Relaxed structures: P4/mmm MnPt(110) on P42/mmc PtS(100)

3 cells of MnPt(110) on 2 of PtS(100), with [001] along [010]; the film is strained by +2.1% and −4.7% in the plane and +1.4% along its normal. The learned potential PET-MAD placed the film on the substrate, for up to three pairs of terminations. DFT then relaxed up to 6 Å on each side of the interface, with the rest of the substrate held and the rest of the film rigid, and the same atoms of each slab alone.

The interface (18 Mn, 46 Pt and 28 S atoms), relaxed in r2SCAN+rVV10:
92
Lattice="3.4764 0 0 0 12.2425 0 0 0 50.4" pbc="T T F"
Pt 3.421 9.178 7.662
S 3.47 1.526 9.072
S 3.47 4.583 9.065
Pt 1.732 0.006 9.229
Pt 1.733 6.104 9.225
S 3.47 7.591 9.226
S 3.471 10.763 9.225
Pt 3.473 3.057 10.795
Pt 0 9.179 10.896
Pt 1.74 0.011 12.593
S 0.001 1.541 12.561
S 0.003 4.578 12.559
Pt 1.74 6.108 12.593
S 0.001 7.633 12.611
S 0.002 10.728 12.609
Pt 0 3.061 14.309
Pt 0 9.182 14.309
Pt 1.738 0 16.047
S 0 1.53 16.047
S 0 4.591 16.047
Pt 1.738 6.121 16.047
S 0 7.652 16.047
S 0 10.712 16.047
Pt 0 3.061 17.786
Pt 0 9.182 17.786
Pt 1.738 0 19.524
S 0 1.53 19.524
S 0 4.591 19.524
Pt 1.738 6.121 19.524
S 0 7.652 19.524
S 0 10.712 19.524
Pt 0 3.061 21.262
Pt 0 9.182 21.262
Pt 1.738 0 23
S 0 1.53 23
S 0 4.591 23
Pt 1.738 6.121 23
S 0 7.652 23
S 0 10.712 23
Pt 0 3.061 24.738
Pt 0 9.182 24.738
S 0.008 1.489 26.411
S 0.007 4.634 26.409
Pt 1.745 6.156 26.467
S 0.007 7.69 26.536
S 0.007 10.676 26.534
Pt 1.746 12.21 26.467
Pt 0.035 3.063 28.082
Pt 0.02 9.184 28.366
S 0.058 1.438 29.713
S 0.055 4.691 29.71
Pt 1.79 6.185 29.87
Pt 1.793 12.185 29.87
S 0.053 7.707 30.131
S 0.056 10.662 30.131
Pt 0.173 3.067 31.332
Mn 1.953 7.111 32.55
Mn 1.953 11.272 32.55
Pt 0.205 9.192 32.772
Pt 0.216 1.015 33.027
Pt 0.216 5.122 33.024
Mn 1.936 3.069 33.11
Pt 0.209 7.196 34.834
Mn 1.945 9.192 34.77
Pt 0.209 11.187 34.837
Mn 1.95 0.983 34.938
Mn 1.95 5.158 34.936
Pt 0.209 3.07 35.076
Mn 1.95 7.181 36.895
Pt 0.211 9.19 36.926
Mn 1.95 11.201 36.897
Pt 0.211 0.99 36.979
Mn 1.949 3.07 37.009
Pt 0.211 5.15 36.979
Mn 1.95 1.032 38.996
Pt 0.212 3.073 38.996
Mn 1.95 5.113 38.996
Pt 0.212 7.154 38.996
Mn 1.95 9.194 38.996
Pt 0.212 11.234 38.996
Pt 0.212 1.032 41.022
Mn 1.95 3.073 41.022
Pt 0.212 5.113 41.022
Mn 1.95 7.154 41.022
Pt 0.212 9.194 41.022
Mn 1.95 11.234 41.022
Mn 1.95 1.032 43.049
Pt 0.212 3.073 43.049
Mn 1.95 5.113 43.049
Pt 0.212 7.154 43.049
Mn 1.95 9.194 43.049
Pt 0.212 11.234 43.049

The slab of P42/mmc PtS(100) alone (28 Pt and 28 S atoms), relaxed in r2SCAN+rVV10:
56
Lattice="3.4764 0 0 0 12.2425 0 0 0 38.4" pbc="T T F"
Pt 3.421 9.178 7.343
S 3.47 4.583 8.747
S 3.47 1.526 8.753
Pt 1.732 0.006 8.911
Pt 1.733 6.104 8.906
S 3.47 7.591 8.908
S 3.471 10.763 8.907
Pt 3.473 3.057 10.477
Pt 0 9.179 10.577
S 0.001 1.541 12.243
S 0.003 4.578 12.24
Pt 1.74 0.011 12.275
Pt 1.74 6.108 12.275
S 0.001 7.633 12.293
S 0.002 10.728 12.291
Pt 0 3.061 13.991
Pt 0 9.182 13.991
Pt 1.738 0 15.729
S 0 1.53 15.729
S 0 4.591 15.729
Pt 1.738 6.121 15.729
S 0 7.652 15.729
S 0 10.712 15.729
Pt 0 3.061 17.467
Pt 0 9.182 17.467
Pt 1.738 0 19.205
S 0 1.53 19.205
S 0 4.591 19.205
Pt 1.738 6.121 19.205
S 0 7.652 19.205
S 0 10.712 19.205
Pt 0 3.061 20.944
Pt 0 9.182 20.944
Pt 1.738 0 22.682
S 0 1.53 22.682
S 0 4.591 22.682
Pt 1.738 6.121 22.682
S 0 7.652 22.682
S 0 10.712 22.682
Pt 0 3.061 24.42
Pt 0 9.182 24.42
S 0 1.511 26.12
S 0 4.612 26.119
Pt 1.739 6.136 26.149
Pt 1.739 12.229 26.15
S 0 7.672 26.19
S 0 10.693 26.189
Pt 0.001 3.062 27.839
Pt 0.001 9.184 27.969
Pt 1.74 0.037 29.543
S 0.001 1.502 29.514
S 0.001 4.623 29.513
Pt 1.74 6.088 29.542
S 0.001 7.629 29.681
S 0.001 10.739 29.681
Pt 3.475 3.063 31.099

The strained slab of P4/mmm MnPt(110) alone (18 Mn and 18 Pt atoms), relaxed in r2SCAN+rVV10:
36
Lattice="3.4764 0 0 0 12.2425 0 0 0 24" pbc="T T F"
Mn 2.885 3.077 6.777
Mn 2.885 7.158 6.777
Mn 2.885 11.239 6.777
Pt 1.145 1.037 7.01
Pt 1.145 5.118 7.01
Pt 1.145 9.199 7.01
Mn 2.884 1.038 8.925
Pt 1.146 3.078 8.936
Mn 2.884 5.119 8.925
Pt 1.146 7.159 8.936
Mn 2.884 9.2 8.925
Pt 1.146 11.24 8.936
Pt 1.146 1.037 10.977
Mn 2.884 3.077 10.965
Pt 1.146 5.118 10.977
Mn 2.884 7.158 10.965
Pt 1.146 9.199 10.977
Mn 2.884 11.239 10.965
Mn 2.884 1.037 13.013
Pt 1.146 3.078 13.013
Mn 2.884 5.118 13.013
Pt 1.146 7.159 13.013
Mn 2.884 9.199 13.013
Pt 1.146 11.239 13.013
Pt 1.146 1.037 15.04
Mn 2.884 3.078 15.04
Pt 1.146 5.118 15.04
Mn 2.884 7.159 15.04
Pt 1.146 9.199 15.04
Mn 2.884 11.239 15.04
Mn 2.884 1.037 17.066
Pt 1.146 3.078 17.066
Mn 2.884 5.118 17.066
Pt 1.146 7.159 17.066
Mn 2.884 9.199 17.066
Pt 1.146 11.239 17.066

The interface (18 Mn, 46 Pt and 28 S atoms), relaxed in r2SCAN+rVV10:
92
Lattice="3.4764 0 0 0 12.2425 0 0 0 50.4" pbc="T T F"
S 3.447 1.509 7.513
S 3.447 10.701 7.492
Pt 1.708 12.226 7.594
Pt 3.46 2.962 9.231
Pt 3.459 9.265 9.227
S 3.469 1.513 10.944
S 3.475 4.598 10.899
Pt 1.737 6.119 10.941
S 3.475 7.639 10.904
S 3.47 10.718 10.938
Pt 1.732 12.237 10.901
Pt 3.472 3.064 12.648
Pt 3.473 9.176 12.648
Pt 1.738 0 14.378
S 0 1.53 14.378
S 0 4.591 14.378
Pt 1.738 6.121 14.378
S 0 7.652 14.378
S 0 10.712 14.378
Pt 0 3.061 16.116
Pt 0 9.182 16.116
Pt 1.738 0 17.855
S 0 1.53 17.855
S 0 4.591 17.855
Pt 1.738 6.121 17.855
S 0 7.652 17.855
S 0 10.712 17.855
Pt 0 3.061 19.593
Pt 0 9.182 19.593
Pt 1.738 0 21.331
S 0 1.53 21.331
S 0 4.591 21.331
Pt 1.738 6.121 21.331
S 0 7.652 21.331
S 0 10.712 21.331
Pt 0 3.061 23.069
Pt 0 9.182 23.069
Pt 1.738 0 24.808
S 0 1.53 24.808
S 0 4.591 24.808
Pt 1.738 6.121 24.808
S 0 7.652 24.808
S 0 10.712 24.808
Pt 3.463 3.015 26.583
Pt 3.449 9.186 26.554
Pt 1.656 6.14 27.994
S 3.462 1.295 28.095
S 3.396 7.622 28.141
S 3.4 4.651 28.177
Pt 1.731 12.046 28.17
S 3.457 10.551 28.429
Pt 3.293 8.898 30.111
Pt 3.322 1.082 30.453
S 1.359 2.772 30.507
Pt 0.312 4.765 30.553
S 2.977 6.893 31.138
Mn 1.455 10.326 31.927
Mn 1.446 1.983 32.633
Mn 1.382 6.094 32.707
Pt 3.183 12.162 32.825
Pt 3.204 8.374 32.902
Pt 3.173 4.019 33.021
Mn 1.433 0.011 34.782
Pt 3.155 6.225 34.838
Mn 1.437 8.258 34.842
Pt 3.169 10.262 34.823
Pt 3.156 2.03 34.861
Mn 1.423 4.111 34.887
Mn 1.429 10.255 36.835
Pt 3.167 0.037 36.884
Mn 1.425 2.071 36.864
Pt 3.162 4.136 36.898
Mn 1.423 6.177 36.861
Pt 3.168 8.216 36.901
Mn 1.425 0.052 38.919
Pt 3.163 2.092 38.919
Mn 1.425 4.133 38.919
Pt 3.163 6.173 38.919
Mn 1.425 8.213 38.919
Pt 3.163 10.254 38.919
Pt 3.163 0.052 40.945
Mn 1.425 2.092 40.945
Pt 3.163 4.133 40.945
Mn 1.425 6.173 40.945
Pt 3.163 8.213 40.945
Mn 1.425 10.254 40.945
Mn 1.425 0.052 42.972
Pt 3.163 2.092 42.972
Mn 1.425 4.133 42.972
Pt 3.163 6.173 42.972
Mn 1.425 8.213 42.972
Pt 3.163 10.254 42.972

The slab of P42/mmc PtS(100) alone (28 Pt and 28 S atoms), relaxed in r2SCAN+rVV10:
56
Lattice="3.4764 0 0 0 12.2425 0 0 0 38.4" pbc="T T F"
S 3.447 1.509 7.127
S 3.447 10.701 7.106
Pt 1.708 12.226 7.208
Pt 3.46 2.962 8.845
Pt 3.459 9.265 8.841
S 3.475 4.598 10.513
S 3.475 7.639 10.518
Pt 1.732 12.237 10.515
S 3.469 1.513 10.558
Pt 1.737 6.119 10.555
S 3.47 10.718 10.552
Pt 3.472 3.064 12.262
Pt 3.473 9.176 12.262
Pt 1.738 0 13.992
S 0 1.53 13.992
S 0 4.591 13.992
Pt 1.738 6.121 13.992
S 0 7.652 13.992
S 0 10.712 13.992
Pt 0 3.061 15.73
Pt 0 9.182 15.73
Pt 1.738 0 17.469
S 0 1.53 17.469
S 0 4.591 17.469
Pt 1.738 6.121 17.469
S 0 7.652 17.469
S 0 10.712 17.469
Pt 0 3.061 19.207
Pt 0 9.182 19.207
Pt 1.738 0 20.945
S 0 1.53 20.945
S 0 4.591 20.945
Pt 1.738 6.121 20.945
S 0 7.652 20.945
S 0 10.712 20.945
Pt 0 3.061 22.683
Pt 0 9.182 22.683
Pt 1.738 0 24.422
S 0 1.53 24.422
S 0 4.591 24.422
Pt 1.738 6.121 24.422
S 0 7.652 24.422
S 0 10.712 24.422
Pt 0.002 3.065 26.165
Pt 0.002 9.178 26.165
Pt 1.742 0.001 27.794
S 0.004 1.512 27.88
S 0.003 4.593 27.9
S 0.003 7.65 27.9
S 0.004 10.731 27.88
Pt 1.742 6.122 28.052
Pt 0.004 3.126 29.569
Pt 0.004 9.118 29.568
Pt 1.743 6.122 31.079
S 0.005 4.6 31.247
S 0.005 7.644 31.246
